Relaxed structures from a DFT study of Os on Ga's site in InGaZnO4 (P2/m)

They can include metastable forms and reference structures, such as a clean host or a free molecule. Learned potentials proposed many of the starting structures, and made any amorphous part.

A periodic cell (Ga23In24O96OsZn24, charge +1, net moment 2 μB), relaxed in HSE06:
168
Lattice="-6.6269 -7.6318 8.5523 -6.6422 7.5823 -8.6074 -3.3892 -9.5682 -8.6349" pbc="T T T"
O -9.866 -2.066 -14.869
O -13.348 -5.808 -12.82
O -6.696 -5.785 -12.791
O -8.333 -2.953 -12.765
O -10.065 -0.118 -12.79
O -9.996 -5.781 -12.67
O -11.641 -2.93 -12.69
O -8.329 2.805 -12.675
In -11.679 -4.852 -11.682
In -8.347 -4.845 -11.65
In -6.686 -1.96 -11.664
In -8.343 0.895 -11.666
In -10.013 -2.006 -11.629
O -11.717 -6.767 -10.684
O -6.7 -3.883 -10.665
O -8.373 -1.02 -10.682
O -8.345 -6.744 -10.544
O -10.013 -3.897 -10.548
Ga -13.357 -9.623 -8.652
Zn -11.688 -6.743 -8.702
Zn -5.071 -6.671 -8.743
Zn -6.689 -3.841 -8.683
Zn -8.342 -0.999 -8.687
Ga -6.694 -9.578 -8.615
Ga -8.37 -6.725 -8.607
Ga -10.023 -3.882 -8.603
Ga -5.037 -0.989 -8.611
Ga -6.678 1.851 -8.605
Ga -8.318 4.691 -8.598
O -13.426 -7.734 -8.398
O -6.737 -7.687 -8.367
O -8.402 -4.844 -8.412
O -10.057 -1.997 -8.434
O -6.707 3.73 -8.397
O -9.971 -7.65 -8.312
O -11.627 -4.805 -8.317
O -4.977 -4.764 -8.298
O -6.633 -1.905 -8.308
O -8.278 0.936 -8.305
O -13.357 -9.643 -6.478
O -15.137 -6.777 -6.525
O -8.403 -6.728 -6.459
O -10.049 -3.887 -6.468
O -11.689 -1.044 -6.471
O -6.713 -9.587 -6.447
O -9.939 -9.547 -6.372
O -11.624 -6.7 -6.371
O -13.266 -3.852 -6.37
O -3.403 -3.812 -6.436
O -5.055 -1 -6.439
O -6.698 1.833 -6.433
O -8.338 4.66 -6.425
O -4.954 -6.528 -6.282
O -6.631 -3.772 -6.338
O -8.273 -0.952 -6.341
O -9.911 1.885 -6.339
O -4.9 4.714 -6.301
Ga -8.326 -10.516 -6.168
Os -3.473 -7.763 -6.182
Ga -10.001 -7.664 -6.17
Ga -11.648 -4.815 -6.169
Ga -14.873 -10.644 -6.135
Zn -5.065 -10.585 -6.056
Zn -11.639 -10.55 -6.099
Zn -13.335 -7.705 -6.116
Zn -6.714 -7.644 -6.077
Zn -8.338 -4.789 -6.067
Ga -5.009 -4.662 -6.088
Zn -9.982 -1.951 -6.07
Ga -6.66 -1.897 -6.124
Ga -8.298 0.924 -6.13
Zn -3.345 -1.885 -6.034
Zn -4.993 0.928 -6.035
Zn -6.631 3.754 -6.021
O -8.34 -10.522 -4.228
O -10.004 -7.669 -4.232
O -11.65 -4.818 -4.23
O -5.015 -4.756 -4.163
O -13.294 -1.973 -4.231
O -6.657 -1.922 -4.182
O -8.303 0.917 -4.185
O -9.985 -13.376 -4.126
O -11.637 -10.523 -4.115
O -13.321 -7.67 -4.14
O -6.647 -7.635 -4.102
O -8.299 -4.782 -4.086
O -9.944 -1.937 -4.087
O -11.591 0.91 -4.097
O -3.324 -1.906 -4.048
O -4.964 0.94 -4.045
In -11.662 -12.44 -3.129
In -8.351 -12.429 -3.114
In -9.997 -9.571 -3.11
In -6.682 -9.565 -3.098
In -11.658 -6.722 -3.124
In -8.337 -6.704 -3.104
In -13.298 -3.873 -3.114
In -9.98 -3.857 -3.092
In -6.668 -3.825 -3.055
In -11.62 -1.011 -3.111
In -8.307 -0.984 -3.066
In -1.673 -0.969 -3.07
In -9.958 1.857 -3.081
In -3.315 1.883 -3.057
In -5.04 -6.689 -3.04
In -3.346 -3.823 -3.042
In -4.99 -0.97 -3.043
In -6.639 1.872 -3.043
O -11.676 -14.37 -2.138
O -6.714 -11.488 -2.095
O -8.352 -8.621 -2.111
O -10.011 -5.776 -2.109
O -3.375 -5.762 -2.075
O -11.656 -2.92 -2.102
O -8.382 -14.355 -1.98
O -9.992 -11.481 -1.997
O -11.658 -8.618 -2.007
O -5.031 -8.61 -1.954
O -13.305 -5.776 -2.001
O -6.678 -5.742 -1.955
O -8.317 -2.887 -1.955
O -5.017 -2.881 -2.046
O -9.966 -0.034 -1.952
O -6.664 -0.039 -2.048
O -1.672 -2.866 -1.932
O -3.299 -0.005 -1.913
Zn -13.254 -0.129 -0.184
Ga -8.385 -14.343 -0.073
Ga -10.015 -11.468 -0.059
Zn -6.69 -11.471 -0.111
Zn -8.33 -8.61 -0.124
Zn -9.976 -5.765 -0.125
Zn -3.343 -5.739 -0.08
Zn -11.612 -2.927 -0.118
Zn -4.981 -2.87 -0.065
Zn -6.629 -0.024 -0.066
Ga -5.032 -8.613 -0.01
Ga -6.673 -5.75 -0.012
Ga -8.317 -2.9 -0.014
O -10.052 -9.59 0.133
O -11.694 -6.744 0.147
O -8.416 -12.467 0.175
O -5.062 -6.727 0.178
O -6.702 -3.867 0.19
O -8.353 -1.016 0.192
O -10.012 -15.323 0.305
O -6.633 -9.537 0.286
O -8.269 -6.677 0.284
O -9.907 -3.834 0.281
O -3.277 -3.802 0.306
O -11.559 -0.986 0.295
O -1.696 -1.002 0.256
O -4.905 -0.926 0.329
O -6.687 -5.765 2.143
O -8.334 -2.916 2.147
O -8.252 -8.57 2.241
O -9.898 -5.734 2.246
O -4.901 -2.832 2.265
Ga -6.648 -9.549 2.432
Ga -8.284 -6.693 2.428
Zn -8.352 -12.38 2.509
Zn -4.983 -6.69 2.522
Ga -9.912 -3.868 2.45
Zn -6.621 -3.825 2.521
Ga -3.306 -3.824 2.476
O -8.296 -6.697 4.376
In -6.632 -5.735 5.466
O -6.653 -7.649 6.483
